Relaxed structures: Pnnm CaCl2(010) on Pnma SrY2O4(001)

4 cells of CaCl2(010) on 3 of SrY2O4(001), with [10-2] along [010]; the film is strained by +2.8% and −3.0% in the plane and +0.5% along its normal. The learned potential PET-MAD placed the film on the substrate, for up to three pairs of terminations. DFT then relaxed up to 6 Å on each side of the interface, with the rest of the substrate held and the rest of the film rigid, and the same atoms of each slab alone.

The interface (24 Ca, 48 Cl, 96 O, 24 Sr and 48 Y atoms), relaxed in r2SCAN+rVV10:
240
Lattice="-10.2114 0 0 -3.4038 -10.0304 0 0 0 56" pbc="T T F"
O -9.359 -0.317 6.649
O -5.955 -0.317 6.649
O -2.551 -0.317 6.649
O -11.062 -7.224 7.235
O -7.659 -7.224 7.235
O -4.255 -7.224 7.235
Sr -9.362 -2.511 7.403
Sr -5.958 -2.511 7.403
Sr -2.554 -2.511 7.403
Y -11.062 -9.407 7.577
Y -7.658 -9.407 7.577
Y -4.254 -9.407 7.577
Y -9.36 -6.036 7.787
Y -5.956 -6.036 7.787
Y -2.553 -6.036 7.787
O -11.067 -4.363 7.883
O -7.663 -4.363 7.883
O -4.259 -4.363 7.883
O -7.659 -1.494 8.905
O -4.256 -1.494 8.905
O -0.852 -1.494 8.905
O -12.765 -8.844 9.27
O -9.361 -8.844 9.27
O -5.958 -8.844 9.27
O -9.361 -5.775 9.933
O -5.958 -5.775 9.933
O -2.554 -5.775 9.933
Y -11.063 -4.23 10.33
Y -7.66 -4.23 10.33
Y -4.256 -4.23 10.33
Y -9.36 -0.794 10.341
Y -5.956 -0.794 10.341
Y -2.552 -0.794 10.341
Sr -11.063 -7.63 10.723
Sr -7.659 -7.63 10.723
Sr -4.255 -7.63 10.723
O -9.362 -2.952 11.133
O -5.958 -2.952 11.133
O -2.554 -2.952 11.133
O -7.659 -0.149 11.575
O -4.255 -0.149 11.575
O -0.851 -0.149 11.575
O -11.062 -5.164 12.373
O -7.659 -5.164 12.373
O -4.255 -5.164 12.373
O -12.764 -7.908 12.858
O -9.36 -7.908 12.858
O -5.957 -7.908 12.858
Sr -11.062 -2.53 13.163
Sr -7.659 -2.53 13.163
Sr -4.255 -2.53 13.163
Y -11.062 -9.252 13.617
Y -7.659 -9.252 13.617
Y -4.255 -9.252 13.617
Y -9.361 -5.788 13.631
Y -5.957 -5.788 13.631
Y -2.553 -5.788 13.631
O -9.361 -0.751 14.023
O -5.957 -0.751 14.023
O -2.553 -0.751 14.023
O -9.36 -3.746 14.713
O -5.957 -3.746 14.713
O -2.553 -3.746 14.713
O -11.062 -6.284 15.178
O -7.659 -6.284 15.178
O -4.255 -6.284 15.178
O -11.062 -9.28 15.868
O -7.659 -9.28 15.868
O -4.255 -9.28 15.868
Y -11.062 -4.243 16.261
Y -7.659 -4.243 16.261
Y -4.255 -4.243 16.261
Y -9.361 -0.778 16.275
Y -5.957 -0.778 16.275
Y -2.553 -0.778 16.275
Sr -9.361 -7.5 16.729
Sr -5.957 -7.5 16.729
Sr -2.553 -7.5 16.729
O -7.659 -2.122 17.033
O -4.255 -2.122 17.033
O -0.851 -2.122 17.033
O -9.361 -4.866 17.519
O -5.957 -4.866 17.519
O -2.553 -4.866 17.519
O -12.764 -9.882 18.317
O -9.36 -9.882 18.317
O -5.957 -9.882 18.317
O -11.062 -7.137 18.802
O -7.659 -7.137 18.802
O -4.255 -7.137 18.802
Sr -9.361 -2.485 19.107
Sr -5.957 -2.485 19.107
Sr -2.553 -2.485 19.107
Y -11.062 -9.258 19.575
Y -7.659 -9.258 19.575
Y -4.255 -9.258 19.575
Y -9.361 -5.794 19.561
Y -5.957 -5.794 19.561
Y -2.553 -5.794 19.561
O -11.062 -4.264 19.968
O -7.659 -4.264 19.968
O -4.255 -4.264 19.968
O -7.659 -1.269 20.657
O -4.255 -1.269 20.657
O -0.851 -1.269 20.657
O -12.764 -8.762 21.122
O -9.361 -8.762 21.122
O -5.957 -8.762 21.122
O -9.361 -5.766 21.812
O -5.957 -5.766 21.812
O -2.553 -5.766 21.812
Y -11.062 -4.237 22.219
Y -7.659 -4.237 22.219
Y -4.255 -4.237 22.219
Y -9.361 -0.772 22.205
Y -5.957 -0.772 22.205
Y -2.553 -0.772 22.205
Sr -11.062 -7.545 22.673
Sr -7.659 -7.545 22.673
Sr -4.255 -7.545 22.673
O -9.361 -2.893 22.978
O -5.957 -2.893 22.978
O -2.553 -2.893 22.978
O -7.659 -0.149 23.463
O -4.255 -0.149 23.463
O -0.851 -0.149 23.463
O -11.072 -5.206 24.229
O -7.646 -5.197 24.235
O -4.287 -5.204 24.225
O -12.765 -7.939 24.74
O -9.354 -7.948 24.745
O -5.947 -7.916 24.766
Sr -4.248 -2.559 25.025
Sr -7.664 -2.57 25.098
Sr -11.057 -2.544 25.207
Y -11.055 -9.274 25.494
Y -7.653 -9.252 25.507
Y -4.238 -9.251 25.484
Y -9.361 -5.802 25.458
Y -5.965 -5.776 25.522
Y -2.577 -5.791 25.465
O -5.912 -0.799 25.923
O -9.332 -0.739 25.899
O -2.58 -0.728 25.888
O -9.304 -3.889 26.542
O -2.66 -3.85 26.536
O -5.951 -3.754 26.621
O -11.12 -6.322 27.022
O -7.663 -6.337 27.027
O -4.254 -6.282 27.085
O -11.005 -9.341 27.743
O -7.66 -9.316 27.831
O -4.234 -9.218 27.806
O -0.833 -2.146 27.861
Y -2.484 -0.796 28.048
Y -11.098 -4.285 28.113
Y -5.926 -0.959 28.091
Y -9.344 -0.849 28.103
Y -7.753 -4.295 28.211
Y -4.287 -4.228 28.165
Sr -9.363 -7.529 28.431
Sr -2.567 -7.443 28.511
O -7.675 -2.134 28.533
Sr -5.986 -7.409 28.563
O -4.101 -2.068 28.871
O -6.018 -4.987 29.346
O -9.523 -5.192 29.398
O -2.534 -4.543 29.537
Cl -0.753 -0.937 30.571
Cl -11.114 -8.572 30.67
Cl -4.25 -7.107 30.849
Cl -7.748 -7.423 30.931
Ca -2.922 -2.814 30.934
Ca -10.051 -5.972 31.489
Ca -6.216 -5.093 31.54
Cl -5.302 -2.584 32.083
Ca -3.18 -9.023 32.41
Cl -8.555 -4.245 32.809
Cl -5.567 -9.634 33.247
Cl -12.028 -6.841 33.24
Cl -1.845 -3.381 33.515
Cl -8.667 -0.772 33.872
Cl -8.927 -8.127 34.072
Cl -5.415 -5.68 34.061
Ca -9.722 -3.029 35.049
Ca -6.43 -7.995 35.11
Ca -6.278 -0.427 35.117
Ca -2.941 -5.442 35.156
Cl -3.822 -7.861 36.191
Cl -10.629 -5.353 36.191
Cl -7.225 -2.845 36.191
Cl -3.822 -0.338 36.191
Cl -10.631 -9.114 37.28
Cl -7.227 -6.607 37.28
Cl -3.823 -4.099 37.28
Cl -10.631 -1.592 37.28
Ca -13.139 -9.245 38.361
Ca -9.735 -6.738 38.361
Ca -6.331 -4.23 38.361
Ca -2.927 -1.722 38.361
Cl -5.437 -9.375 39.443
Cl -12.244 -6.868 39.443
Cl -8.84 -4.36 39.443
Cl -5.437 -1.853 39.443
Cl -8.841 -8.121 40.532
Cl -5.437 -5.614 40.532
Cl -2.033 -3.106 40.532
Cl -8.841 -0.599 40.532
Ca -6.331 -7.991 41.613
Ca -2.928 -5.484 41.613
Ca -9.735 -2.976 41.613
Ca -6.331 -0.468 41.613
Cl -3.822 -7.861 42.694
Cl -10.629 -5.353 42.694
Cl -7.225 -2.845 42.694
Cl -3.822 -0.338 42.694
Cl -10.631 -9.114 43.782
Cl -7.227 -6.607 43.782
Cl -3.823 -4.099 43.782
Cl -10.631 -1.592 43.782
Ca -13.143 -9.25 44.857
Ca -9.739 -6.742 44.857
Ca -6.335 -4.234 44.857
Ca -2.932 -1.727 44.857
Cl -5.49 -9.323 45.855
Cl -12.298 -6.816 45.855
Cl -8.894 -4.308 45.855
Cl -5.49 -1.8 45.855
Cl -8.916 -8.02 47.103
Cl -5.513 -5.512 47.103
Cl -2.109 -3.004 47.103
Cl -8.916 -0.497 47.103
Ca -6.291 -8.033 48.078
Ca -2.887 -5.526 48.078
Ca -9.694 -3.018 48.078
Ca -6.291 -0.51 48.078
Cl -3.983 -7.602 49.346
Cl -10.79 -5.094 49.346
Cl -7.386 -2.587 49.346
Cl -3.983 -0.079 49.346

The strained slab of Pnnm CaCl2(010) alone (24 Ca and 48 Cl atoms), relaxed in r2SCAN+rVV10:
72
Lattice="-10.2114 0 0 -3.4038 -10.0304 0 0 0 32" pbc="T T F"
Cl -10.805 -8.822 6.639
Cl -7.401 -6.314 6.639
Cl -3.997 -3.807 6.639
Cl -0.593 -1.299 6.639
Ca -13.111 -9.257 7.91
Ca -9.707 -6.749 7.91
Ca -6.303 -4.242 7.91
Ca -2.9 -1.734 7.91
Cl -5.52 -9.247 8.889
Cl -12.327 -6.739 8.889
Cl -8.924 -4.232 8.889
Cl -5.52 -1.724 8.889
Cl -8.908 -8.044 10.132
Cl -5.504 -5.536 10.132
Cl -2.1 -3.029 10.132
Cl -8.908 -0.521 10.132
Ca -6.351 -7.97 11.134
Ca -2.947 -5.463 11.134
Ca -9.755 -2.955 11.134
Ca -6.351 -0.448 11.134
Cl -3.835 -7.836 12.206
Cl -10.643 -5.329 12.206
Cl -7.239 -2.821 12.206
Cl -3.835 -0.313 12.206
Cl -10.645 -9.09 13.294
Cl -7.241 -6.583 13.294
Cl -3.837 -4.075 13.294
Cl -10.645 -1.567 13.294
Ca -13.153 -9.221 14.376
Ca -9.749 -6.713 14.376
Ca -6.345 -4.206 14.376
Ca -2.941 -1.698 14.376
Cl -5.451 -9.351 15.458
Cl -12.258 -6.844 15.458
Cl -8.854 -4.336 15.458
Cl -5.451 -1.828 15.458
Cl -8.855 -8.097 16.546
Cl -5.451 -5.589 16.546
Cl -2.047 -3.082 16.546
Cl -8.855 -0.574 16.546
Ca -6.345 -7.967 17.628
Ca -2.941 -5.46 17.628
Ca -9.749 -2.952 17.628
Ca -6.345 -0.444 17.628
Cl -3.835 -7.836 18.709
Cl -10.643 -5.329 18.709
Cl -7.239 -2.821 18.709
Cl -3.835 -0.313 18.709
Cl -10.645 -9.09 19.797
Cl -7.241 -6.583 19.797
Cl -3.837 -4.075 19.797
Cl -10.645 -1.567 19.797
Ca -13.157 -9.226 20.871
Ca -9.753 -6.718 20.871
Ca -6.349 -4.21 20.871
Ca -2.946 -1.703 20.871
Cl -5.504 -9.299 21.869
Cl -12.312 -6.792 21.869
Cl -8.908 -4.284 21.869
Cl -5.504 -1.776 21.869
Cl -8.93 -7.995 23.117
Cl -5.526 -5.488 23.117
Cl -2.123 -2.98 23.117
Cl -8.93 -0.472 23.117
Ca -6.305 -8.009 24.092
Ca -2.901 -5.502 24.092
Ca -9.708 -2.994 24.092
Ca -6.305 -0.486 24.092
Cl -3.997 -7.578 25.361
Cl -10.804 -5.07 25.361
Cl -7.4 -2.562 25.361
Cl -3.997 -0.055 25.361
